Orthorhombic LaAg3Au from first principles

LaAg3Au was derived from LaAu4 (I4/mmm; itself a constructed crystal) by replacing 75% of the Au by Ag in an ordered pattern.

Structure relaxed by r2SCAN in our DFT code. Relaxed separately: PBEsol (our DFT code), the machine-learned potential PET-OMat-S and mBEEF (VASP).

Computing times, on virtual CPUs of a shared Intel Xeon server
Method | k-points | One run
r2SCAN (our DFT code) | 9×9×9 | 2.3 min on 1 CPU
PBEsol (our DFT code) | 9×9×9 | 70 s on 1 CPU
mBEEF (VASP) | 9×9×9 | not given
HSE06 (our DFT code) | 7×7×7 | 90 s on 6 CPUs
PET-OMat-S | n/a | under 1 s on 1 CPU
One run is the wall time to compute the 5-atom cell from scratch, at fixed geometry with those k-points, plus any analysis of its bands, orbitals and charges, which differs between methods.

A machine-learned potential finds that this structure, once disturbed, distorts and gains at least 6 meV per atom. mBEEF is a meta-GGA that was fitted to molecules, solids and adsorption together. The density of states is a broadened average over interpolated bands, and can be 20% or more from the value at the Fermi level itself.

The crystal is orthorhombic (Imm2). Its primitive cell in extended XYZ format, in Å:
5
Lattice="-3.3165 3.33 2.4672 3.3165 -3.33 2.4672 3.3165 3.33 -2.4672" pbc="T T T"
La 6.579 0 0
Au 1.349 3.33 0
Ag 1.997 0 2.467
Ag 3.329 1.324 0
Ag 0.013 2.006 2.467

Property | Method and value
Formation energy (eV/atom) | r2SCAN gives −0.326, PBEsol gives −0.286, PET-OMat-S gives −0.328, mBEEF gives −0.374
Volume per atom (Å³) | r2SCAN gives 21.80, PBEsol gives 20.96, PET-OMat-S gives 22.30, mBEEF gives 21.75
Density of states within 0.4 eV of E_F (states/eV per atom) | r2SCAN gives 0.41, PBEsol gives 0.42, mBEEF gives 0.42

It has no band gap in r2SCAN. It has none in HSE06 either.

At 0 K, r2SCAN finds no imaginary vibration at the zone centre, though PBEsol finds a vibration that is very soft or unstable.